Relaxed crystal structures

YMg3Rh (P21/m), relaxed in r2SCAN:
{"group": "P2_1/m", "cell": {"a": 5.331, "b": 5.862, "c": 7.014, "beta": 95.24}, "sites": [["Y", "2e", 0.1282, 0.25, 0.4023], ["Mg", "2e", -0.0781, 0.25, 0.8918], ["Mg", "4f", 0.4098, 0.5005, 0.7891], ["Rh", "2e", 0.6562, 0.25, 0.5344]]}

YMg4Zr3 (Im-3m), relaxed in r2SCAN:
{"group": "Im-3m", "cell": {"a": 7.17}, "sites": [["Y", "2a", 0, 0, 0], ["Zr", "6b", 0, 0.5, 0.5], ["Mg", "8c", 0.25, 0.25, 0.25]]}

YMg4Zr4 (I4/mmm), relaxed in r2SCAN:
{"group": "I4/mmm", "cell": {"a": 3.155, "c": 43.258}, "sites": [["Y", "2a", 0, 0, 0], ["Mg", "4e", 0, 0, 0.4408], ["Zr", "4e", 0, 0, 0.1161], ["Zr", "4e", 0, 0, 0.333], ["Mg", "4e", 0, 0, 0.2235]]}

YMg4Nb3 (P4/mmm), relaxed in r2SCAN:
{"group": "P4/mmm", "cell": {"a": 4.808, "c": 15.137}, "sites": [["Nb", "2f", 0, 0.5, 0], ["Nb", "2g", 0, 0, 0.0951], ["Nb", "2h", 0.5, 0.5, 0.0963], ["Mg", "4i", 0, 0.5, 0.2133], ["Y", "2g", 0, 0, 0.3524], ["Mg", "2h", 0.5, 0.5, 0.3516], ["Mg", "2e", 0, 0.5, 0.5]]}

YMg5Zr4 (Cmmm), relaxed in r2SCAN:
{"group": "Cmmm", "cell": {"a": 4.402, "b": 24.195, "c": 4.504}, "sites": [["Y", "2a", 0, 0, 0], ["Mg", "2c", 0.5, 0, 0.5], ["Mg", "4i", 0, 0.397, 0], ["Mg", "4j", 0, 0.1022, 0.5], ["Zr", "4i", 0, 0.2031, 0], ["Zr", "4j", 0, 0.2941, 0.5]]}

La2YMg2 (I4/mmm), relaxed in r2SCAN:
{"group": "I4/mmm", "cell": {"a": 3.906, "c": 20.545}, "sites": [["Y", "2a", 0, 0, 0], ["Mg", "4e", 0, 0, 0.4125], ["La", "4e", 0, 0, 0.188]]}

La2YMg2 (I4/mmm), relaxed in PBEsol:
{"group": "I4/mmm", "cell": {"a": 3.834, "c": 19.981}, "sites": [["Y", "2a", 0, 0, 0], ["Mg", "4e", 0, 0, 0.4107], ["La", "4e", 0, 0, 0.1896]]}

La2YMg2 (R-3m), relaxed in r2SCAN:
{"group": "R-3m", "cell": {"a": 5.563, "c": 17.516}, "sites": [["Y", "3a", 0, 0, 0], ["La", "6c", 0, 0, 0.2157], ["Mg", "6c", 0, 0, 0.4105]]}

Y2Mg3Ru (P4/mmm), relaxed in r2SCAN:
{"group": "P4/mmm", "cell": {"a": 3.407, "c": 12.236}, "sites": [["Ru", "1a", 0, 0, 0], ["Y", "2h", 0.5, 0.5, 0.1351], ["Mg", "2g", 0, 0, 0.3413], ["Mg", "1d", 0.5, 0.5, 0.5]]}

YMg3Zr4 (P4mm), relaxed in r2SCAN:
{"group": "P4mm", "cell": {"a": 4.586, "c": 9.172}, "sites": [["Y", "1a", 0, 0, 0], ["Mg", "1b", 0.5, 0.5, 0.0026], ["Mg", "2c", 0.5, 0, 0.2541], ["Zr", "1a", 0, 0, 0.5027], ["Zr", "1b", 0.5, 0.5, 0.5032], ["Zr", "2c", 0.5, 0, 0.7388]]}
